Relaxed structures from a DFT study of the aqueous cleavage of the Si-O bond of Si(OH)F2-OSi(OH)3 (a cluster model of SiO2) by HF; 3 further explicit waters

They can include metastable forms and fragments. Learned potentials proposed many of the starting structures.

The reactants' complex (3 F, 11 H, 8 O and 2 Si atoms, singlet), relaxed in B3LYP-D4 in a continuum of water:
24
pbc="F F F"
O 0.699 1.246 2.118
Si 0.682 1.527 0.524
O 1.549 0.358 -0.224
O 1.218 3.037 0.227
O -0.846 1.523 -0.068
Si -2.002 0.935 -1.002
O -1.58 -0.299 -1.935
F -3.248 0.563 -0.074
F -2.522 2.097 -1.963
F -1.046 -2.529 -0.848
O -0.008 -1.257 2.971
O 1.156 0.023 -2.826
O 0.8 -2.139 0.552
H 0.446 0.356 2.466
H 1.488 0.281 -1.222
H 2.105 3.293 0.52
H -1.39 -1.204 -1.532
H 1.188 -1.276 0.245
H -0.954 -1.349 3.173
H 0.456 -1.59 3.757
H 0.478 -1.947 1.474
H 0.186 -0.096 -2.794
H -0.154 -2.353 -0.155
H 1.297 0.802 -3.386

The products' complex (3 F, 11 H, 8 O and 2 Si atoms, singlet), relaxed in B3LYP-D4 in a continuum of water:
24
pbc="F F F"
O -0.559 -1.548 -0.704
Si 0.094 -0.885 -2.068
O -0.423 0.64 -2.232
O -0.231 -1.771 -3.398
O 1.729 -0.924 -1.913
Si -1.681 1.485 1.418
O -1.119 2.027 -0.06
F -3.232 1.775 1.845
F -1.197 2.915 2.196
F -2.194 0.043 0.652
O -0.723 0.555 2.442
O 2.877 -0.384 0.568
O 0.771 -1.366 1.578
H -1.31 -1.062 -0.292
H -0.687 1.169 -1.431
H -1.152 -1.931 -3.654
H 2.231 -1.646 -2.323
H 1.664 -0.932 1.267
H -0.698 2.9 -0.04
H 0.191 -0.621 1.972
H 2.594 -0.469 -0.372
H -0.241 1.07 3.108
H 2.987 0.568 0.723
H 0.309 -1.61 0.72

An intermediate (3 F, 11 H, 8 O and 2 Si atoms, singlet), relaxed in B3LYP-D4 in a continuum of water:
24
pbc="F F F"
O -1.925 0.726 2.878
Si -1.053 0.556 1.506
O -1.773 1.351 0.284
O 0.381 1.32 1.782
O -0.836 -1.002 1.143
Si 0.169 -2.153 0.517
O 1.506 -1.695 -0.403
F -0.245 -3.715 0.771
F 1.135 -2.206 1.915
F -0.729 -2.213 -0.947
O 1.792 2.259 -0.37
O 1.281 0.363 -1.97
O -1.302 0.134 -2.13
H -2.788 0.291 2.946
H -1.673 0.989 -0.628
H 0.955 1.007 2.498
H -1.304 -0.812 -1.862
H 2.321 -1.603 0.116
H 1.423 3.113 -0.646
H 1.301 2.008 0.45
H 1.423 -0.471 -1.403
H 1.489 1.174 -1.35
H 0.286 0.376 -2.158
H -1.834 0.204 -2.938

An intermediate (3 F, 11 H, 8 O and 2 Si atoms, singlet), relaxed in B3LYP-D4 in a continuum of water:
24
pbc="F F F"
O 1.784 0.389 -1.396
Si 1.214 1.344 -0.213
O 2.408 2.19 0.481
O 0.119 2.442 -0.686
O 0.416 0.351 0.9
Si 0.979 -1.2 1.76
O 0.029 -2.047 0.707
F 2.49 -0.73 1.38
F 0.327 -0.588 3.112
F 1.543 -2.549 2.558
O -0.387 -1.189 -1.889
O -2.027 0.998 -1.591
O -2.037 0.789 1.112
H 1.125 -0.254 -1.76
H 3.185 1.726 0.828
H -0.703 2.09 -1.109
H -0.622 0.537 1.028
H 0.023 -3.008 0.84
H -0.346 -1.626 -1.007
H -0.456 -1.9 -2.543
H -1.585 0.158 -1.862
H -2.674 1.212 -2.279
H -2.507 0.02 1.471
H -2.298 0.847 0.159
